Relaxed structures: Pm-3m ScPt(110) on Pm-3m RbCaF3(110)

6 cells of ScPt(110) on 3 of RbCaF3(110), with [1-1-2] along [1-11]; the film is strained by −4.4% and −4.4% in the plane and +4.7% along its normal. The learned potential PET-MAD placed the film on the substrate, for up to three pairs of terminations. DFT then relaxed up to 6 Å on each side of the interface, with the rest of the substrate held and the rest of the film rigid, and the same atoms of each slab alone.

The interface (18 Ca, 54 F, 30 Pt, 18 Rb and 30 Sc atoms), relaxed in r2SCAN+rVV10:
150
Lattice="4.4376 6.2758 0 -8.8753 6.2758 0 0 0 43.2" pbc="T T F"
F -2.216 1.978 6.776
F -6.654 8.254 6.776
F -2.216 8.254 6.776
F -4.434 5.999 7.675
F 0.004 5.999 7.675
F -4.434 12.275 7.675
Ca -6.652 6.368 7.798
Ca -2.214 6.368 7.798
Ca 2.224 6.368 7.798
Rb 0.003 3.101 7.882
Rb -4.435 9.377 7.882
Rb 0.003 9.377 7.882
F -2.219 4.557 9.162
F 2.219 4.557 9.162
F -2.219 10.833 9.162
F -6.662 7.575 9.609
F -2.224 7.575 9.609
F 2.213 7.575 9.609
Ca -2.217 3.124 10.899
F -4.436 3.17 10.921
F 0.002 3.17 10.921
Ca -6.654 9.4 10.899
F -4.436 9.446 10.921
Ca -2.217 9.4 10.899
Rb -4.436 6.248 10.993
Rb 0.001 6.248 10.993
Rb -4.437 12.524 10.993
F -2.219 1.569 12.491
F -6.656 4.707 12.491
F -2.219 4.707 12.491
F 2.219 4.707 12.491
F -6.656 7.845 12.491
F -2.219 7.845 12.491
F 0 0 14.06
Rb -4.438 3.138 14.06
Rb 0 3.138 14.06
Ca -6.656 6.276 14.06
F -4.438 6.276 14.06
Ca -2.219 6.276 14.06
F 0 6.276 14.06
Ca 2.219 6.276 14.06
Rb -4.438 9.414 14.06
F -2.219 1.569 15.629
F -6.657 4.707 15.629
F -2.219 4.707 15.629
F 2.219 4.707 15.629
F -6.656 7.845 15.629
F -2.219 7.845 15.629
Rb 0 0 17.198
F -4.438 3.138 17.198
Ca -2.219 3.138 17.198
F 0 3.138 17.198
Ca 2.219 3.138 17.198
Rb -4.438 6.276 17.198
Rb 0 6.276 17.198
F -4.438 9.414 17.198
Ca -2.219 9.414 17.198
F -2.219 1.569 18.766
F -6.656 4.707 18.766
F -2.219 4.707 18.766
F 2.219 4.707 18.766
F -6.656 7.845 18.766
F -2.219 7.845 18.766
Rb 0.029 3.142 20.221
F 0.018 6.299 20.247
F 4.41 6.277 20.215
Ca -6.672 6.265 20.322
Ca 2.208 6.266 20.345
Rb -4.358 9.412 20.284
Rb -0.12 9.401 20.295
F -4.434 6.259 20.372
Ca -2.194 6.287 20.35
F 2.073 4.526 21.822
F -2.163 7.969 21.752
F -2.302 10.889 21.753
F -2.129 1.605 22.039
F -1.963 4.784 22.034
F -6.933 7.744 21.969
F -4.413 3.362 23.092
Rb 4.304 6.231 23.122
F -4.45 9.145 23.053
Rb -4.392 6.279 23.226
Rb 0.218 6.183 23.337
Ca -6.587 9.23 23.538
Ca -2.234 9.461 23.5
Ca -2.295 3.271 23.568
F -0.018 3.299 24.125
F -6.981 5.261 24.452
F -1.881 7.453 24.455
F 2.597 4.825 24.567
Sc -0.087 3.306 26.295
Sc -7.395 5.444 26.424
Sc -1.624 7.471 26.447
Sc 2.857 4.521 26.543
Sc -3.05 2.175 26.839
Pt -2.371 4.799 26.785
Sc -4.521 6.482 26.787
Pt -6.687 8.121 26.806
Pt -0.728 0.761 26.917
Pt -5.228 3.813 26.92
Pt -3.811 9.13 26.897
Pt 0.534 5.89 26.954
Pt 1.367 3.847 29.021
Sc 0.692 1.26 29.076
Pt -1.576 2.769 29.119
Sc -3.791 4.347 29.14
Sc -0.872 5.369 29.081
Pt -5.984 5.974 29.066
Sc 2.144 6.417 29.131
Pt -3.045 6.972 29.055
Sc -5.266 8.62 29.112
Sc -2.306 9.605 29.075
Pt -4.479 11.218 29.078
Pt -0.118 7.99 29.165
Pt -0.819 0.684 31.503
Sc -3.038 2.253 31.503
Sc -0.08 3.299 31.503
Pt -5.257 3.822 31.503
Sc 2.879 4.345 31.503
Pt -2.298 4.868 31.503
Sc -7.476 5.391 31.503
Pt 0.66 5.914 31.503
Sc -4.517 6.437 31.503
Sc -1.559 7.483 31.503
Pt -6.736 8.006 31.503
Pt -3.778 9.052 31.503
Sc 0.664 1.194 33.87
Sc -3.773 4.332 33.87
Sc -0.815 5.378 33.87
Sc 2.143 6.423 33.87
Sc -5.253 8.515 33.87
Sc -2.294 9.561 33.87
Pt -1.554 2.762 33.989
Pt 1.404 3.808 33.989
Pt -5.992 5.9 33.989
Pt -3.033 6.946 33.989
Pt -0.075 7.992 33.989
Pt -4.513 11.13 33.989
Pt -0.817 0.671 36.067
Pt -5.254 3.809 36.067
Pt -2.296 4.855 36.067
Pt 0.663 5.901 36.067
Pt -6.733 7.993 36.067
Pt -3.775 9.039 36.067
Sc -3.035 2.239 36.407
Sc -0.077 3.285 36.407
Sc 2.881 4.331 36.407
Sc -7.473 5.377 36.407
Sc -4.515 6.423 36.407
Sc -1.556 7.469 36.407

The strained slab of Pm-3m ScPt(110) alone (30 Pt and 30 Sc atoms), relaxed in r2SCAN+rVV10:
60
Lattice="4.4376 6.2758 0 -8.8753 6.2758 0 0 0 23.04" pbc="T T F"
Sc -3.045 2.271 6.61
Sc -0.086 3.317 6.61
Sc 2.872 4.363 6.61
Sc -7.482 5.409 6.61
Sc -4.524 6.455 6.61
Sc -1.565 7.501 6.61
Pt -0.826 0.702 6.922
Pt -5.263 3.84 6.922
Pt -2.305 4.886 6.922
Pt 0.653 5.932 6.922
Pt -6.743 8.024 6.922
Pt -3.784 9.07 6.922
Sc 0.653 1.228 9.133
Pt -1.566 2.796 9.062
Pt 1.392 3.842 9.062
Sc -3.785 4.365 9.133
Sc -0.826 5.411 9.133
Pt -6.004 5.934 9.062
Sc 2.132 6.457 9.133
Pt -3.045 6.98 9.062
Pt -0.087 8.026 9.062
Sc -5.264 8.549 9.133
Sc -2.306 9.595 9.133
Pt -4.524 11.164 9.062
Pt -0.827 0.709 11.523
Sc -3.046 2.277 11.523
Sc -0.087 3.324 11.523
Pt -5.265 3.846 11.523
Sc 2.871 4.369 11.523
Pt -2.306 4.892 11.523
Sc -7.484 5.415 11.523
Pt 0.652 5.938 11.523
Sc -4.525 6.461 11.523
Sc -1.567 7.507 11.523
Pt -6.744 8.03 11.523
Pt -3.785 9.076 11.523
Sc 0.656 1.218 13.89
Sc -3.781 4.356 13.89
Sc -0.823 5.402 13.89
Sc 2.136 6.448 13.89
Sc -5.26 8.54 13.89
Sc -2.302 9.586 13.89
Pt -1.562 2.786 14.009
Pt 1.396 3.832 14.009
Pt -6 5.924 14.009
Pt -3.041 6.97 14.009
Pt -0.083 8.016 14.009
Pt -4.521 11.154 14.009
Pt -0.824 0.695 16.087
Pt -5.262 3.833 16.087
Pt -2.304 4.879 16.087
Pt 0.655 5.925 16.087
Pt -6.741 8.017 16.087
Pt -3.783 9.063 16.087
Sc -3.043 2.263 16.427
Sc -0.085 3.309 16.427
Sc 2.874 4.355 16.427
Sc -7.481 5.401 16.427
Sc -4.522 6.447 16.427
Sc -1.564 7.493 16.427
